Relaxed structures from a DFT study of interstitial P in In3AlAs4 (P-43m)

They can include metastable forms and reference structures, such as a clean host or a free molecule. Learned potentials proposed many of the starting structures, and made any amorphous part.

A periodic cell (Al6As24In18P, charge +1), relaxed in r2SCAN+rVV10:
49
Lattice="-5.9727 -5.9727 5.9727 -5.9727 5.9727 5.9727 -5.9727 0 -11.9455" pbc="T T T"
In -8.889 0.034 -9.016
As -10.446 -1.42 -7.45
As -7.387 1.416 -7.38
In -8.888 -2.973 -6.024
Al -11.882 -0.006 -6.025
In -8.956 2.97 -5.976
Al -5.971 -0.014 -5.949
Al -11.948 5.894 -5.927
As -13.328 -1.434 -4.584
As -10.487 1.405 -4.56
As -10.396 -4.525 -4.531
As -7.38 -1.444 -4.53
As -4.54 1.418 -4.549
In -3.062 -0.078 -3
In -14.946 -0.03 -2.952
In -8.914 0.019 -3.005
In -11.93 2.935 -3.014
In -11.86 -2.958 -2.795
As -13.341 1.391 -1.455
As -7.388 1.465 -1.451
As -4.556 -1.473 -1.393
As -10.427 -1.355 -1.361
As -10.563 4.504 -1.42
In -8.94 -3.021 0.008
Al -11.932 0.018 0.03
Al -6 0.002 -0.036
In -8.955 2.995 -0.009
As -13.392 -1.42 1.41
As -7.398 -1.43 1.383
As -10.494 1.446 1.437
As -4.583 1.388 1.428
As -7.397 4.547 1.432
In -11.951 -2.976 2.942
In -5.883 -2.925 2.89
In -8.903 0.021 2.941
In -11.94 2.968 2.99
In -5.979 2.978 2.974
In -14.903 -0.09 3.069
As -7.364 -4.492 4.388
As -10.562 -1.341 4.446
As -13.372 1.414 4.541
As -7.37 1.412 4.525
As -4.548 4.508 4.542
In -9.188 -2.976 5.896
Al -11.951 0.007 5.982
In -8.937 2.935 5.955
P -6.611 -3.65 6.538
As -10.47 1.39 7.391
As -7.403 4.476 7.399

A periodic cell (Al12As48In36P, atomic moments summing to 0.5 μB), relaxed in r2SCAN+rVV10:
97
Lattice="5.9727 11.9455 5.9727 5.9727 5.9727 -11.9455 -5.9727 11.9455 -5.9727" pbc="T T T"
As 1.37 19.345 -16.469
As 1.39 16.476 -13.412
As 4.506 25.317 -13.375
Al 5.95 11.952 -11.954
In 3.068 15.031 -12.034
Al -0.013 17.905 -11.958
In 2.961 20.876 -11.975
Al 5.938 23.871 -11.968
As 4.609 16.562 -10.56
As 4.495 10.547 -10.532
As 7.369 13.379 -10.523
As -1.417 16.459 -10.523
As 1.405 19.33 -10.527
As 4.51 22.437 -10.547
As 0.5 12.439 -10.096
P 2.078 14.071 -9.946
In 5.916 8.974 -8.96
In 8.913 11.944 -8.955
In 5.954 14.958 -8.977
In 2.981 17.897 -8.992
In 8.951 17.925 -8.955
In 5.938 20.836 -9.039
In 2.943 23.853 -8.989
In 5.95 26.857 -9.01
In 3.134 11.971 -8.801
In 0.011 15.122 -8.776
As 7.393 22.378 -7.525
As 4.49 25.305 -7.482
As 4.521 7.388 -7.402
As 1.424 10.505 -7.414
As 7.368 10.506 -7.398
As -1.455 13.391 -7.418
As 7.387 16.498 -7.406
As 4.519 19.322 -7.429
As 10.5 19.361 -7.396
As 1.375 22.43 -7.432
As 4.653 13.425 -7.279
As 1.451 16.642 -7.248
Al 5.741 23.618 -6.235
In 2.947 8.929 -5.975
Al -0.01 11.952 -5.999
In -3.046 14.892 -5.971
In 8.924 14.922 -5.976
Al 5.953 17.918 -5.98
Al 11.92 17.922 -5.973
In 2.792 20.724 -6.036
In 8.914 20.907 -5.975
In 2.987 26.831 -5.964
Al 6.004 11.923 -5.912
In 2.983 14.95 -5.943
Al -0.092 17.946 -5.883
As 4.33 22.259 -4.66
As -1.439 10.522 -4.568
As 4.515 10.494 -4.565
As 1.409 13.375 -4.558
As 10.489 16.488 -4.563
As 1.419 7.373 -4.531
As 7.391 13.378 -4.52
As -1.508 16.46 -4.537
As 4.547 16.504 -4.52
As 7.377 19.343 -4.548
As 1.318 19.31 -4.445
In 2.976 5.937 -2.987
In 5.92 8.931 -3.006
In -0.021 8.951 -3.011
In -3.008 11.94 -3.01
In 2.977 11.941 -3.013
In -0.025 14.935 -3.006
In 5.969 14.937 -2.966
In 2.982 17.923 -2.966
In 8.94 17.913 -2.995
In 5.928 20.931 -3.041
In 3.002 23.866 -3.048
In -0.036 20.953 -2.935
As -1.458 7.38 -1.464
As 1.417 10.509 -1.465
As -1.441 13.362 -1.455
As 1.399 4.536 -1.425
As 4.505 7.389 -1.422
As 4.527 13.365 -1.443
As 1.41 16.479 -1.438
As 7.416 16.478 -1.413
As 4.555 19.357 -1.431
As 1.431 22.502 -1.42
In 2.955 8.963 -0.009
Al 5.947 11.925 -0.017
Al 0.041 11.978 -0.043
In 2.994 14.945 -0.018
Al 5.978 17.915 -0.01
In 2.976 20.906 -0.022
As 4.519 10.514 1.425
As 1.461 13.366 1.387
As 7.372 13.353 1.416
As 4.553 16.491 1.408
As 1.405 19.337 1.381
In 2.963 17.914 2.929
In 5.959 14.925 2.979

A periodic cell (Al12As48In36P, atomic moments summing to 0.5 μB), relaxed in r2SCAN+rVV10:
97
Lattice="5.9727 11.9455 5.9727 5.9727 5.9727 -11.9455 -5.9727 11.9455 -5.9727" pbc="T T T"
In 2.98 11.951 -14.928
In 2.986 17.95 -14.899
As 4.535 13.374 -13.37
As 1.44 16.483 -13.386
As 4.555 25.315 -13.357
As 4.546 19.336 -13.326
Al 0.039 17.992 -12.056
In 3.001 14.934 -11.962
In 2.981 8.957 -11.939
Al -0.002 11.954 -11.948
Al 5.907 11.971 -11.913
Al 5.978 17.893 -11.914
In 2.979 20.909 -11.93
Al 5.968 23.872 -11.934
As -1.531 16.703 -10.725
As 1.415 13.407 -10.552
As 4.459 10.575 -10.5
As 7.385 13.347 -10.487
As 4.536 16.481 -10.494
As 1.434 19.337 -10.521
As 7.399 19.345 -10.509
As 4.531 22.466 -10.504
As 7.377 25.311 -10.513
In 0.035 15.252 -9.278
In 5.981 9.043 -9.029
In 5.977 20.91 -8.955
In 5.964 26.882 -8.958
In 0.024 8.932 -8.913
In 2.874 11.965 -8.872
In 5.951 14.908 -8.933
In 3.01 17.947 -8.939
In 8.954 17.913 -8.947
In 0.03 20.877 -8.934
In 2.971 23.896 -8.95
As -1.899 13.97 -7.967
As 4.624 7.414 -7.526
As 7.406 10.524 -7.399
As 4.521 13.352 -7.376
As 1.416 16.523 -7.429
As 7.39 16.479 -7.4
As 10.518 19.341 -7.39
As 4.567 19.361 -7.385
As 1.447 22.45 -7.377
As 7.399 22.468 -7.4
As 4.538 25.322 -7.399
As 1.551 10.32 -7.305
P 0.089 13.174 -7.274
Al -5.968 11.942 -5.969
Al 5.965 11.926 -5.956
In 2.857 14.83 -5.994
In 8.951 14.92 -5.973
Al 0.003 17.919 -5.971
Al 5.949 17.884 -5.965
In 3.132 8.813 -5.931
In -3.081 15.047 -5.921
In 3.014 20.901 -5.94
Al 0.213 11.614 -5.654
As 4.465 16.449 -4.602
As 10.51 16.486 -4.555
As 7.376 19.34 -4.563
As 1.423 7.391 -4.544
As 4.574 10.486 -4.507
As -4.536 13.377 -4.548
As 7.386 13.375 -4.543
As -1.393 16.471 -4.522
As 1.426 19.35 -4.537
As 4.58 22.465 -4.503
As -1.501 10.426 -4.447
As 1.514 13.276 -4.35
In 2.896 23.861 -3.076
In -0.01 2.987 -2.974
In 2.959 5.982 -2.956
In 5.937 14.952 -3.026
In -2.965 17.911 -2.97
In 2.984 17.894 -3.002
In 8.953 17.928 -3.011
In 0.002 20.9 -2.971
In 0.024 8.919 -2.941
In 3.098 11.891 -2.853
In 0.011 14.888 -2.945
As 7.38 16.502 -1.469
As 1.341 4.612 -1.411
As 4.539 7.394 -1.411
As 1.437 10.492 -1.388
As 4.595 13.402 -1.385
As 1.425 16.488 -1.424
As 4.537 19.314 -1.43
As 1.444 22.463 -1.416
In 2.976 8.924 0.041
Al 5.963 11.924 0
In 2.982 14.928 0.009
In 8.927 14.934 -0.036
Al 5.971 17.901 0.004
In 2.976 20.856 -0.01
As 4.537 10.509 1.442
As 7.338 13.392 1.377
As 4.534 16.491 1.437

A periodic cell (Al6As24In18P, atomic moments summing to 0.5 μB), relaxed in r2SCAN+rVV10:
49
Lattice="-5.9727 -5.9727 5.9727 -5.9727 5.9727 5.9727 -5.9727 0 -11.9455" pbc="T T T"
In -8.921 -0.009 -8.911
As -10.492 -1.43 -7.373
As -7.357 1.434 -7.38
As -10.455 4.478 -7.296
In -8.934 -3.007 -5.97
Al -5.918 -0.021 -5.993
Al -11.936 -0.036 -5.934
In -8.898 2.942 -5.891
As -7.388 -1.41 -4.595
As -10.464 -4.533 -4.501
As -13.368 -1.402 -4.462
As -10.507 1.392 -4.528
As -4.526 1.444 -4.503
In -12.041 2.938 -3.085
In -11.923 -2.988 -2.972
In -5.976 -2.925 -3.034
In -8.953 -0.057 -2.991
In -2.953 0.128 -2.827
As -7.364 1.351 -1.457
As -10.62 4.447 -1.532
As -10.503 -1.446 -1.4
As -4.519 -1.426 -1.446
As -13.376 1.407 -1.426
In -9.177 2.664 -0.142
In -8.931 -3.002 0.009
Al -11.982 -0.054 0.012
Al -17.846 0.019 0.024
Al -5.956 -0.034 0.024
As -8.299 4.964 0.537
As -1.418 -1.366 1.395
As -4.508 1.384 1.443
As -13.381 -1.433 1.491
As -7.405 -1.431 1.46
As -10.597 1.307 1.51
P -6.678 5.003 2.168
In -11.942 -2.966 3.028
In -5.929 -2.961 2.989
In -8.988 -0.073 3.053
In -14.926 -0.01 3.064
In -5.883 2.822 3.121
As -13.307 1.491 4.527
As -7.429 1.362 4.594
As -7.335 -4.428 4.653
As -10.557 -1.441 4.654
In -8.896 3.054 5.953
In -8.947 -2.941 6.072
Al -11.908 0.087 6.076
As -10.408 1.537 7.406
In -9.01 -0.006 9.011

A periodic cell (Al6As24In18P, charge +2, atomic moments summing to 0.5 μB), relaxed in r2SCAN+rVV10:
49
Lattice="-5.9727 -5.9727 5.9727 -5.9727 5.9727 5.9727 -5.9727 0 -11.9455" pbc="T T T"
As -6.326 0.314 -9.071
As -10.628 -1.45 -7.285
P -7.427 1.492 -7.302
In -8.84 -2.842 -5.983
Al -12.013 0.046 -5.893
Al -5.999 0.093 -5.9
In -9.065 3.094 -5.911
As -10.499 -4.418 -4.534
As -7.386 -1.344 -4.466
As -10.51 1.424 -4.517
As -4.567 1.489 -4.482
In -6.001 -2.948 -2.921
In -11.975 -2.732 -2.903
In -8.959 0.05 -2.919
In -3.049 0.018 -2.944
In -11.96 2.938 -2.947
In -5.997 3.008 -2.917
As -4.599 -1.375 -1.367
As -13.411 1.421 -1.382
As -7.428 1.472 -1.364
As -10.561 4.582 -1.389
As -10.493 -1.343 -1.318
In -8.967 -2.965 0.071
Al -6.032 0.033 0.07
Al -11.967 0.052 0.082
In -9 2.995 0.056
As -1.543 -1.474 1.448
As -13.379 -1.432 1.455
As -7.451 -1.382 1.496
As -10.558 1.477 1.503
As -4.626 1.519 1.469
As -7.483 4.574 1.473
In -6.063 -2.957 3.033
In -14.903 0.023 3.017
In -9.023 0.021 3.044
In -6.072 3.042 3.032
In -3.257 0.029 3.068
As -7.49 -4.499 4.581
As -10.57 -1.39 4.606
As -13.409 1.472 4.591
As -7.44 1.45 4.591
As -4.623 4.592 4.574
In -9.137 2.896 5.933
Al -6.044 -5.899 5.963
In -9.012 -2.945 6.015
Al -12.021 0.012 6.022
As -7.507 -1.354 7.455
As -10.627 1.446 7.472
In -9.052 0.065 9.015

A periodic cell (Al6As24In18P, charge +1), relaxed in r2SCAN+rVV10:
49
Lattice="-5.9727 -5.9727 5.9727 -5.9727 5.9727 5.9727 -5.9727 0 -11.9455" pbc="T T T"
As -7.587 1.192 -7.006
In -8.897 -2.869 -6.139
In -9.077 3.04 -5.87
Al -5.936 -0.118 -5.798
As -10.514 -4.487 -4.822
As -7.382 -1.564 -4.46
As -10.582 1.408 -4.531
As -4.555 1.463 -4.519
P -12.6 -3.567 -4.3
In -14.795 -0.105 -3.08
In -8.947 -0.012 -3.077
In -2.983 -0.024 -3.044
In -11.973 3.001 -2.995
In -6.061 3.021 -3.037
In -11.964 -3.05 -2.001
As -13.364 1.407 -1.475
As -7.42 1.411 -1.478
As -4.515 -1.419 -1.44
As -10.558 4.571 -1.446
As -10.378 -1.257 -1.223
In -8.945 3.011 -0.079
Al -5.948 0.013 -0.049
In -8.877 -2.966 0.112
Al -11.963 0.107 0.09
As -4.508 1.487 1.31
As -13.477 -1.318 1.444
As -10.474 1.503 1.434
As -7.402 4.545 1.363
As -7.296 -1.405 1.455
In -2.806 0.163 2.797
In -5.861 -3.024 2.942
In -8.914 0.022 2.932
In -5.976 2.964 2.875
In -15.043 0.124 3.007
In -11.905 2.931 3.079
As -4.411 -1.338 4.327
As -7.382 -4.541 4.416
As -10.597 -1.341 4.396
As -7.388 1.466 4.483
As -13.412 1.439 4.579
In -9.063 -2.963 5.704
Al -5.842 0.055 5.758
In -8.929 3.002 5.95
Al -11.943 0.012 5.95
As -7.344 -1.43 7.025
As -7.306 4.558 7.304
As -10.416 1.368 7.36
As -10.456 -1.497 10.366
Al -11.904 -0.044 11.741

A periodic cell (Al6As24In18P, charge +3), relaxed in HSE06:
49
Lattice="-5.9727 -5.9727 5.9727 -5.9727 5.9727 5.9727 -5.9727 0 -11.9455" pbc="T T T"
In -8.876 0.038 -9.038
As -10.553 -1.493 -7.361
As -7.444 1.382 -7.342
In -8.769 -3.026 -5.971
Al -11.95 5.843 -5.965
Al -5.963 -0.029 -5.949
In -8.97 2.977 -5.943
As -10.553 -4.531 -4.573
As -7.369 -1.432 -4.496
As -10.487 1.414 -4.523
As -4.565 1.444 -4.55
As -13.377 4.462 -4.531
In -3.076 -0.077 -3.081
In -8.949 -0.017 -2.975
In -11.899 2.966 -2.993
In -6.007 2.967 -2.99
In -11.948 -3.007 -2.805
As -13.303 1.362 -1.476
As -10.479 -1.424 -1.396
As -4.534 -1.424 -1.409
As -7.42 1.432 -1.433
As -10.531 4.541 -1.432
In -8.961 -3.024 -0.001
Al -11.911 -0.017 0.031
Al -6.009 -0.016 -0.025
In -8.961 2.985 -0.002
As -13.38 -1.433 1.413
As -7.438 -1.429 1.398
As -10.498 1.434 1.435
As -7.387 4.534 1.43
As -4.622 1.368 1.481
In -5.971 -3.007 2.81
In -8.964 -0.016 2.973
In -11.906 2.972 2.995
In -6.019 2.972 3.004
In -14.83 -0.079 3.081
As -10.546 -1.428 4.496
As -7.432 1.416 4.527
As -4.542 4.475 4.536
As -7.37 -4.532 4.584
As -13.349 1.446 4.555
In -8.958 2.973 5.944
In -9.152 -3.024 5.978
P -5.966 -3.015 5.967
Al -11.955 -0.031 5.954
Al -5.976 0.097 5.977
As -7.365 -1.498 7.365
As -10.473 1.376 7.351
In -9.031 0.029 9.032

A periodic cell (Al6As24In18P, charge +2, net moment 1 μB), relaxed in HSE06:
49
Lattice="-5.9727 -5.9727 5.9727 -5.9727 5.9727 5.9727 -5.9727 0 -11.9455" pbc="T T T"
As -7.196 1.277 -7.603
In -8.953 -2.933 -5.991
Al -5.875 -0.055 -5.978
In -8.938 2.075 -5.987
P -9.641 4.401 -5.252
As -7.374 -1.411 -4.562
As -4.545 1.456 -4.558
As -10.506 -4.441 -4.525
As -10.697 1.152 -4.375
In -14.808 0.168 -3.052
In -6.029 3.001 -3.053
In -11.847 3.148 -3.059
In -5.917 -2.908 -2.99
In -11.933 -2.827 -3.04
In -2.969 0.052 -2.984
In -8.877 -0.082 -2.9
As -13.316 1.604 -1.501
As -7.322 -4.414 -1.371
As -10.525 -1.405 -1.383
As -4.507 -1.366 -1.432
As -16.413 -1.176 -1.425
As -7.388 1.474 -1.439
As -10.384 4.556 -1.426
Al -11.892 0.189 -0.111
In -8.955 -2.946 0.042
Al -5.955 0.044 -0.014
In -8.871 3.016 0.051
As -13.397 -1.192 1.335
As -7.397 -1.365 1.405
As -10.491 1.499 1.43
As -4.542 1.466 1.441
As -7.332 4.587 1.495
In -5.972 -2.921 2.938
In -2.978 -0.059 2.874
In -8.946 0.043 2.952
In -14.91 0.213 3.108
In -5.935 2.985 3.051
As -10.581 -1.37 4.444
As -7.441 -4.413 4.496
As -4.521 -1.406 4.499
As -7.405 1.446 4.55
In -9.077 -2.953 5.901
Al -6.056 -0.096 5.911
In -8.971 3.002 5.94
Al -6.04 -5.78 5.962
Al -11.925 0.029 5.976
As -7.363 4.566 7.294
As -7.508 -1.443 7.355
As -10.516 1.475 7.392

A periodic cell (Al6As24In18P, charge +1), relaxed in HSE06:
49
Lattice="-5.9727 -5.9727 5.9727 -5.9727 5.9727 5.9727 -5.9727 0 -11.9455" pbc="T T T"
As -7.229 1.272 -7.571
In -8.948 -2.949 -5.998
Al -5.885 -0.073 -5.992
In -9.022 2.006 -5.952
P -9.556 4.314 -5.34
As -7.377 -1.424 -4.555
As -10.507 -4.426 -4.509
As -4.563 1.427 -4.538
As -10.739 1.03 -4.342
In -14.781 0.189 -3.062
In -11.767 3.146 -3.144
In -5.924 -2.916 -2.975
In -11.958 -2.836 -3.019
In -2.956 0.048 -2.979
In -8.892 -0.125 -2.867
As -16.418 -1.108 -1.452
As -7.387 1.488 -1.472
As -13.277 1.64 -1.529
As -4.511 -1.359 -1.429
As -10.373 4.563 -1.443
As -7.338 -4.389 -1.332
As -10.542 -1.426 -1.343
Al -11.884 0.221 -0.1
Al -5.977 0.051 -0.02
In -8.855 3.031 0.041
In -8.981 -2.954 0.091
As -7.411 -1.356 1.419
As -13.389 -1.074 1.375
As -4.56 1.447 1.449
As -10.467 1.525 1.438
As -7.313 4.583 1.498
In -12.045 -2.925 2.843
In -5.969 -2.925 2.929
In -2.961 -0.066 2.872
In -8.947 0.056 2.977
In -14.894 0.241 3.112
In -5.876 3.022 3.081
As -10.606 -1.375 4.434
As -7.445 -4.401 4.502
As -4.52 -1.415 4.493
As -7.377 1.451 4.548
In -9.122 -2.973 5.89
Al -6.082 -0.142 5.92
In -8.955 3.013 5.926
Al -6.007 -5.767 5.954
Al -11.925 0.044 5.977
As -7.548 -1.481 7.348
As -7.346 4.577 7.276
As -10.497 1.487 7.379

A periodic cell (Al6As24In18P, net moment 1 μB), relaxed in HSE06:
49
Lattice="-5.9727 -5.9727 5.9727 -5.9727 5.9727 5.9727 -5.9727 0 -11.9455" pbc="T T T"
As -7.426 1.417 -7.489
In -8.934 -2.843 -6.09
Al -5.968 0.056 -6.027
In -8.976 2.939 -6.01
P -11.319 -4.105 -5.38
As -7.374 -1.349 -4.586
As -10.541 1.419 -4.565
As -4.565 1.476 -4.626
As -9.747 -3.98 -3.733
In -3.112 -0.061 -3.127
In -6.07 -2.987 -2.98
In -8.989 -0.012 -3.015
In -12.002 2.937 -3.014
In -5.969 2.965 -2.993
In -12.033 -2.818 -2.896
As -4.596 -1.444 -1.47
As -7.429 1.418 -1.468
As -10.539 -1.319 -1.352
As -13.428 1.415 -1.414
As -10.584 4.46 -1.413
In -8.948 -2.969 -0.046
Al -5.997 -0.003 -0.039
In -8.985 2.928 -0.006
Al -11.971 0.069 0.075
As -4.563 1.448 1.342
As -13.376 -1.487 1.396
As -7.419 -1.416 1.408
As -7.429 4.501 1.394
As -10.548 1.463 1.493
In -3.019 0.024 2.869
In -6.004 2.937 2.934
In -6.035 -2.999 2.982
In -8.991 -0.023 2.972
In -14.815 -0.23 3.148
As -7.54 -4.634 4.373
As -4.58 -1.361 4.446
As -10.519 -1.448 4.538
As -7.442 1.422 4.51
As -4.553 4.465 4.475
As -13.331 1.37 4.62
Al -6.128 5.819 5.783
In -8.925 -3.022 5.904
Al -6 0.014 5.939
In -9.022 2.958 5.926
Al -11.907 -0.026 6.021
As -7.456 -1.392 7.372
As -10.535 1.445 7.427
As -7.456 4.478 7.365
In -9.005 0.009 8.952

A periodic cell (Al6As24In18P, charge -1), relaxed in HSE06:
49
Lattice="-5.9727 -5.9727 5.9727 -5.9727 5.9727 5.9727 -5.9727 0 -11.9455" pbc="T T T"
As -7.422 1.411 -7.491
In -9.055 -2.972 -6.085
Al -5.984 0.055 -6.012
In -8.963 2.936 -6.015
P -11.344 -4.106 -5.384
As -7.434 -1.365 -4.647
As -10.54 1.432 -4.561
As -4.561 1.484 -4.635
As -9.679 -3.969 -3.666
In -3.113 -0.052 -3.125
In -6.137 -2.965 -3.003
In -8.987 -0.022 -3.023
In -12.018 2.934 -3.006
In -5.961 2.969 -2.989
In -11.972 -2.916 -2.941
As -4.615 -1.449 -1.485
As -7.429 1.421 -1.469
As -10.568 -1.304 -1.366
As -13.427 1.406 -1.405
As -10.596 4.45 -1.399
In -8.963 -2.949 -0.078
Al -5.993 0.001 -0.042
In -8.994 2.921 -0.001
Al -11.963 0.075 0.086
As -4.548 1.461 1.32
As -13.376 -1.484 1.408
As -7.421 -1.416 1.401
As -7.428 4.5 1.395
As -10.563 1.48 1.516
In -3.008 0.034 2.853
In -5.992 2.931 2.927
In -6.026 -2.972 3.007
In -8.996 -0.023 2.968
In -14.834 -0.231 3.159
As -7.526 -4.632 4.369
As -4.564 -1.323 4.444
As -7.453 1.435 4.5
As -4.543 4.457 4.465
As -10.505 -1.452 4.552
As -13.326 1.366 4.635
Al -6.085 5.841 5.794
In -8.87 -3.006 5.918
Al -6.002 0.032 5.933
In -9.033 2.962 5.926
Al -11.896 -0.02 6.032
As -7.449 4.478 7.35
As -7.416 -1.379 7.396
As -10.535 1.455 7.447
In -8.989 0.006 8.949

A periodic cell (Al6As24In18P, charge -3), relaxed in HSE06:
49
Lattice="-5.9727 -5.9727 5.9727 -5.9727 5.9727 5.9727 -5.9727 0 -11.9455" pbc="T T T"
In -8.886 -0.042 -8.917
As -7.315 1.602 -7.588
As -10.493 -1.439 -7.344
Al -5.823 0.252 -6.182
Al -11.941 0.031 -5.97
In -8.891 2.968 -5.956
In -8.984 -2.964 -5.73
As -10.786 -4.834 -4.862
As -7.165 -1.129 -4.833
As -13.281 -1.431 -4.515
As -10.467 1.402 -4.524
P -8.888 -3.096 -3.113
In -11.61 -2.966 -3.116
In -3.12 -0.031 -3.116
In -6.265 -2.931 -2.985
In -8.895 -0.208 -3.049
In -11.912 2.987 -2.98
In -5.98 2.984 -2.995
In -14.81 -0.032 -2.86
As -4.642 -1.451 -1.474
As -7.423 1.395 -1.459
As -10.43 4.634 -1.541
As -10.61 -1.23 -1.268
As -13.39 1.54 -1.322
In -8.818 -2.955 -0.245
In -9.005 2.979 -0.052
Al -5.955 0.03 0.001
Al -11.988 0.135 0.133
As -10.423 -4.368 1.315
As -7.375 -1.423 1.411
As -4.461 1.376 1.43
As -13.406 -1.362 1.491
As -10.57 1.556 1.544
As -7.421 4.397 1.508
In -14.924 0.266 2.927
In -5.961 -2.997 3.011
In -9.013 -0.034 2.956
In -5.962 2.834 2.989
As -7.488 -4.642 4.411
As -7.464 1.378 4.548
As -4.537 4.415 4.485
As -10.444 -1.531 4.595
As -13.117 1.171 4.795
Al -6.18 5.732 5.783
In -9.115 2.893 5.937
In -8.831 -3.046 5.998
Al -11.818 -0.206 6.188
As -7.515 4.386 7.362
As -10.457 1.326 7.544

A periodic cell (Al6As24In18P, charge -2, net moment 1 μB), relaxed in HSE06:
49
Lattice="-5.9727 -5.9727 5.9727 -5.9727 5.9727 5.9727 -5.9727 0 -11.9455" pbc="T T T"
In -8.913 -0.017 -8.902
As -7.32 1.575 -7.546
As -10.5 -1.43 -7.34
Al -5.785 0.264 -6.136
In -8.916 2.965 -5.974
In -8.933 -2.996 -5.891
Al -11.951 0.019 -5.943
As -10.777 -4.797 -4.833
As -7.19 -1.099 -4.807
As -13.329 -1.43 -4.515
As -10.493 1.436 -4.522
P -8.734 -3.151 -3.411
In -11.689 -2.99 -3.144
In -6.181 -2.964 -3.063
In -8.863 -0.072 -3.075
In -3.1 -0.029 -3.042
In -11.92 3.007 -2.964
In -14.867 -0.031 -2.891
As -4.65 -1.472 -1.469
As -10.427 4.641 -1.526
As -10.486 -1.356 -1.396
As -7.41 1.424 -1.428
As -13.338 1.454 -1.374
In -8.792 -2.954 -0.112
Al -11.917 0.018 0.049
Al -5.959 0.015 0.015
In -9 2.994 -0.037
As -10.41 -4.373 1.383
As -13.373 -1.407 1.444
As -4.486 1.395 1.445
As -7.364 -1.405 1.473
As -10.545 1.483 1.474
As -7.451 4.407 1.538
In -14.888 0.196 2.877
In -11.946 -2.974 3.003
In -9.005 -0.012 2.996
In -5.965 2.867 3.014
In -5.97 -3.002 3.051
As -7.481 -4.625 4.487
As -4.56 4.456 4.525
As -10.492 -1.473 4.61
As -7.45 1.395 4.571
As -13.186 1.244 4.751
In -9.121 2.887 5.946
Al -6.217 5.719 5.886
In -8.894 -3.017 5.998
Al -11.91 -0.161 6.195
As -7.565 4.369 7.414
As -10.508 1.349 7.531

A periodic cell (Al6As24In18P, charge +3), relaxed in DD-RSH-CAM:
49
Lattice="-5.9727 -5.9727 5.9727 -5.9727 5.9727 5.9727 -5.9727 0 -11.9455" pbc="T T T"
In -8.88 0.033 -9.035
As -10.555 -1.492 -7.358
As -7.443 1.377 -7.337
In -8.767 -3.028 -5.973
Al -11.95 5.844 -5.964
Al -5.963 -0.029 -5.948
In -8.97 2.977 -5.943
As -10.555 -4.532 -4.576
As -4.568 1.442 -4.551
As -7.366 -1.43 -4.498
As -10.49 1.41 -4.527
As -13.375 4.465 -4.533
In -3.072 -0.072 -3.078
In -8.949 -0.017 -2.975
In -11.898 2.966 -2.993
In -6.008 2.968 -2.991
In -11.949 -3.008 -2.804
As -13.299 1.357 -1.475
As -10.482 -1.421 -1.393
As -4.535 -1.418 -1.406
As -7.418 1.43 -1.429
As -10.534 4.546 -1.43
In -8.961 -3.024 -0.001
Al -11.91 -0.017 0.032
Al -6.01 -0.015 -0.025
In -8.961 2.987 -0.002
As -13.379 -1.429 1.409
As -7.436 -1.426 1.395
As -10.5 1.433 1.432
As -7.384 4.539 1.429
As -4.627 1.363 1.481
In -5.97 -3.008 2.809
In -8.964 -0.016 2.973
In -11.905 2.973 2.996
In -6.019 2.972 3.004
In -14.834 -0.074 3.078
As -10.549 -1.426 4.499
As -7.429 1.412 4.531
As -4.545 4.478 4.538
As -7.368 -4.533 4.586
As -13.346 1.444 4.557
In -8.958 2.974 5.944
In -9.154 -3.026 5.98
P -5.966 -3.015 5.967
Al -11.955 -0.031 5.952
Al -5.976 0.096 5.977
As -10.475 1.371 7.348
As -7.363 -1.497 7.362
In -9.028 0.024 9.029

A periodic cell (Al6As24In18P, charge +2, net moment 1 μB), relaxed in DD-RSH-CAM:
49
Lattice="-5.9727 -5.9727 5.9727 -5.9727 5.9727 5.9727 -5.9727 0 -11.9455" pbc="T T T"
As -7.189 1.276 -7.604
In -8.954 -2.934 -5.991
Al -5.874 -0.055 -5.981
In -8.939 2.075 -5.986
P -9.649 4.401 -5.242
As -7.372 -1.407 -4.567
As -4.55 1.453 -4.56
As -10.509 -4.446 -4.527
As -10.705 1.146 -4.373
In -6.036 3.004 -3.061
In -11.845 3.151 -3.059
In -5.917 -2.906 -2.991
In -11.933 -2.824 -3.041
In -2.969 0.052 -2.985
In -14.807 0.166 -3.05
In -8.877 -0.082 -2.898
As -13.312 1.605 -1.499
As -7.315 -4.415 -1.366
As -10.529 -1.403 -1.377
As -4.509 -1.363 -1.428
As -16.41 -1.178 -1.418
As -7.384 1.474 -1.437
As -10.382 4.558 -1.422
Al -11.895 0.189 -0.11
In -8.955 -2.948 0.043
Al -5.954 0.046 -0.014
In -8.869 3.016 0.055
As -13.401 -1.193 1.325
As -7.393 -1.361 1.401
As -10.495 1.495 1.428
As -4.545 1.464 1.441
As -7.325 4.589 1.496
In -5.97 -2.919 2.938
In -2.974 -0.058 2.872
In -8.945 0.043 2.952
In -14.906 0.213 3.108
In -5.929 2.987 3.058
As -10.588 -1.367 4.441
As -7.439 -4.414 4.498
As -4.522 -1.401 4.502
As -7.401 1.444 4.553
In -9.083 -2.954 5.898
Al -6.057 -0.098 5.911
In -8.973 3 5.94
Al -6.039 -5.779 5.958
Al -11.925 0.026 5.976
As -7.51 -1.443 7.349
As -7.358 4.567 7.287
As -10.52 1.469 7.391
